Relaxed structures: P4/nmm PbBrF(001) on Fd-3m Ge(100)

5 cells of PbBrF(001) on 5 of Ge(100), with [1-20] along [01-3]; the film is strained by −4.2% and −4.2% in the plane and +7.1% along its normal. The learned potential PET-MAD placed the film on the substrate, for up to three pairs of terminations. DFT then relaxed up to 6 Å on each side of the interface, with the rest of the substrate held and the rest of the film rigid, and the same atoms of each slab alone.

The interface (30 Br, 30 F, 80 Ge, 10 H and 30 Pb atoms), relaxed in r2SCAN+rVV10:
180
Lattice="4.0008 8.0016 0 -8.0016 4.0008 0 0 0 60.48" pbc="T T F"
H -2.807 2.016 6.907
H -1.188 2.007 6.912
H -6.807 6.016 6.907
H -5.189 6.008 6.912
H -2.807 6.016 6.907
H -1.188 6.008 6.912
H 1.194 6.016 6.907
H 2.812 6.008 6.912
H -2.807 10.017 6.907
H -1.188 10.009 6.912
Ge -3.996 2.009 7.851
Ge 0.005 2.009 7.851
Ge -3.996 6.01 7.851
Ge 0.005 6.01 7.851
Ge -3.996 10.011 7.851
Ge 0.003 0.008 9.228
Ge -3.997 4.009 9.228
Ge 0.003 4.009 9.228
Ge -3.997 8.01 9.228
Ge 0.003 8.01 9.228
Ge -5.998 4.005 10.637
Ge -1.997 4.005 10.637
Ge 2.004 4.005 10.637
Ge -1.997 8.006 10.637
Ge 2.004 8.006 10.637
Ge -1.999 2.005 12.058
Ge -6 6.005 12.058
Ge -1.999 6.005 12.058
Ge 2.001 6.005 12.058
Ge -2 10.006 12.058
Ge -4.001 2 13.475
Ge 0 2 13.475
Ge -4.001 6.001 13.475
Ge 0 6.001 13.475
Ge -4.001 10.002 13.475
Ge 0 0 14.89
Ge -4.001 4.001 14.89
Ge 0 4.001 14.89
Ge -4.001 8.002 14.89
Ge 0 8.002 14.89
Ge -6.001 4.001 16.304
Ge -2 4.001 16.304
Ge 2 4.001 16.304
Ge -2 8.002 16.304
Ge 2 8.002 16.304
Ge -2 2 17.719
Ge -6.001 6.001 17.719
Ge -2 6.001 17.719
Ge 2 6.001 17.719
Ge -2 10.002 17.719
Ge -4.001 2 19.133
Ge 0 2 19.133
Ge -4.001 6.001 19.133
Ge 0 6.001 19.133
Ge -4.001 10.002 19.133
Ge 0 0 20.548
Ge -4.001 4.001 20.548
Ge 0 4.001 20.548
Ge -4.001 8.002 20.548
Ge 0 8.002 20.548
Ge -6.001 4.001 21.962
Ge -2 4.001 21.962
Ge 2 4.001 21.962
Ge -2 8.002 21.962
Ge 2 8.002 21.962
Ge -2 2 23.377
Ge -6.001 6.001 23.377
Ge -2 6.001 23.377
Ge 2 6.001 23.377
Ge -2 10.002 23.377
Ge 0.001 2.043 24.791
Ge -4.003 5.912 24.775
Ge 0.007 6.109 24.786
Ge -4.002 9.97 24.78
Ge -0.004 9.981 24.828
Ge -0.023 4.112 26.136
Ge -4 7.907 26.14
Ge 3.951 7.999 26.167
Ge -3.975 3.952 26.278
Ge 0.04 8.043 26.343
Ge 2.003 4.141 27.526
Ge -6.034 3.958 27.688
Ge -1.935 4.08 27.66
Ge -2.04 7.872 27.679
Ge 2.084 7.972 27.775
Ge -6.863 6.09 28.566
Ge -3.078 9.91 28.577
Ge -1.345 2.102 29.003
Ge -2.756 5.946 29.096
Ge 2.448 5.921 29.209
Br -0.719 5.819 30.921
Br -6.157 6.302 31.148
Br -4.04 3.15 31.311
Br -2.999 8.857 31.474
Br 2.545 7.964 31.734
Pb -1.154 2.838 31.78
Pb 2.134 5.116 32.859
Pb -3.376 5.939 32.88
Pb -6.697 3.596 32.98
Pb -0.255 8.464 32.951
F -4.629 7.537 34.243
F -2.291 4.461 34.339
F -5.02 4.819 34.288
F 0.915 6.727 34.285
F -1.856 7.182 34.318
F -4.3 10.286 34.329
F 0.203 1.121 34.424
F -2.749 1.562 34.403
F 0.631 4.003 34.357
F -1.492 10.004 34.383
Pb -0.641 5.512 35.823
Pb -6.3 6.393 35.843
Pb 2.536 8.024 35.822
Pb -3.797 3.194 35.874
Pb -3.065 8.765 35.987
Br -1.056 2.772 37.2
Br -6.657 3.572 37.2
Br 2.145 5.172 37.2
Br -3.456 5.973 37.2
Br -0.256 8.373 37.2
Br -3.859 3.172 39.599
Br -0.659 5.573 39.599
Br -6.26 6.373 39.599
Br 2.542 7.973 39.599
Br -3.059 8.773 39.599
Pb -1.06 2.772 40.916
Pb -6.661 3.572 40.916
Pb 2.14 5.172 40.916
Pb -3.461 5.972 40.916
Pb -0.26 8.373 40.916
F 0.139 1.171 42.445
F -2.661 1.572 42.444
F 0.539 3.972 42.444
F -2.261 4.372 42.445
F -5.062 4.773 42.444
F 0.94 6.773 42.445
F -1.861 7.173 42.444
F -4.662 7.573 42.445
F -1.461 9.973 42.445
F -4.262 10.374 42.444
Pb -3.857 3.176 43.969
Pb -0.656 5.576 43.969
Pb -6.257 6.376 43.969
Pb 2.545 7.977 43.969
Pb -3.057 8.777 43.969
Br -1.056 2.772 45.285
Br -6.657 3.572 45.285
Br 2.145 5.172 45.285
Br -3.456 5.973 45.285
Br -0.256 8.373 45.285
Br -3.859 3.172 47.684
Br -0.659 5.573 47.684
Br -6.26 6.373 47.684
Br 2.542 7.973 47.684
Br -3.059 8.773 47.684
Pb -1.06 2.772 49.021
Pb -6.661 3.573 49.021
Pb 2.141 5.173 49.021
Pb -3.46 5.973 49.021
Pb -0.259 8.373 49.021
F 0.142 1.172 50.555
F -2.657 1.572 50.556
F 0.544 3.973 50.556
F -2.259 4.372 50.555
F -5.058 4.773 50.556
F 0.942 6.773 50.555
F -1.857 7.173 50.556
F -4.659 7.573 50.555
F -1.458 9.973 50.555
F -4.257 10.374 50.556
Pb -3.861 3.174 52.094
Pb -0.661 5.574 52.094
Pb -6.262 6.374 52.094
Pb 2.54 7.975 52.094
Pb -3.061 8.775 52.094
Br -1.056 2.769 53.497
Br -6.657 3.569 53.497
Br 2.145 5.17 53.497
Br -3.456 5.97 53.497
Br -0.256 8.37 53.497

The strained slab of P4/nmm PbBrF(001) alone (30 Br, 30 F and 30 Pb atoms), relaxed in r2SCAN+rVV10:
90
Lattice="4.0008 8.0016 0 -8.0016 4.0008 0 0 0 35.84" pbc="T T F"
Br -3.826 3.179 6.907
Br -0.625 5.578 6.904
Br -6.227 6.379 6.906
Br 2.575 7.979 6.902
Br -3.025 8.778 6.904
Pb -1.026 2.777 8.292
Pb -6.628 3.578 8.292
Pb 2.175 5.18 8.29
Pb -3.427 5.979 8.292
Pb -0.226 8.379 8.291
F 0.174 1.176 9.814
F -2.627 1.577 9.813
F 0.575 3.979 9.812
F -2.226 4.378 9.813
F -5.027 4.778 9.813
F 0.976 6.778 9.813
F -1.826 7.178 9.813
F -4.628 7.579 9.813
F -1.425 9.979 9.814
F -4.226 10.378 9.814
Pb -3.827 3.177 11.337
Pb -0.627 5.577 11.337
Pb -6.229 6.378 11.337
Pb 2.574 7.978 11.337
Pb -3.027 8.778 11.337
Br -1.028 2.777 12.677
Br -6.629 3.577 12.677
Br 2.173 5.177 12.677
Br -3.428 5.977 12.677
Br -0.228 8.378 12.677
Br -3.831 3.177 15.077
Br -0.631 5.578 15.077
Br -6.232 6.378 15.077
Br 2.57 7.978 15.077
Br -3.031 8.778 15.077
Pb -1.032 2.776 16.393
Pb -6.633 3.577 16.393
Pb 2.168 5.177 16.393
Pb -3.433 5.977 16.393
Pb -0.232 8.377 16.393
F 0.167 1.176 17.922
F -2.633 1.577 17.921
F 0.567 3.977 17.921
F -2.233 4.377 17.922
F -5.034 4.777 17.921
F 0.968 6.777 17.922
F -1.833 7.178 17.921
F -4.633 7.578 17.922
F -1.433 9.978 17.922
F -4.234 10.379 17.921
Pb -3.829 3.18 19.446
Pb -0.628 5.581 19.446
Pb -6.229 6.381 19.446
Pb 2.572 7.981 19.446
Pb -3.029 8.782 19.446
Br -1.028 2.777 20.762
Br -6.629 3.577 20.762
Br 2.173 5.177 20.762
Br -3.428 5.977 20.762
Br -0.228 8.378 20.762
Br -3.831 3.177 23.162
Br -0.631 5.578 23.162
Br -6.232 6.378 23.162
Br 2.57 7.978 23.162
Br -3.031 8.778 23.162
Pb -1.032 2.777 24.498
Pb -6.633 3.577 24.498
Pb 2.169 5.178 24.498
Pb -3.432 5.978 24.498
Pb -0.231 8.378 24.498
F 0.17 1.177 26.033
F -2.629 1.577 26.034
F 0.572 3.977 26.034
F -2.231 4.377 26.033
F -5.029 4.778 26.034
F 0.97 6.778 26.033
F -1.829 7.178 26.034
F -4.631 7.578 26.033
F -1.43 9.978 26.033
F -4.229 10.379 26.034
Pb -3.833 3.179 27.572
Pb -0.632 5.579 27.572
Pb -6.234 6.379 27.572
Pb 2.568 7.98 27.572
Pb -3.033 8.78 27.572
Br -1.028 2.774 28.974
Br -6.629 3.574 28.974
Br 2.173 5.175 28.974
Br -3.428 5.975 28.974
Br -0.228 8.375 28.974
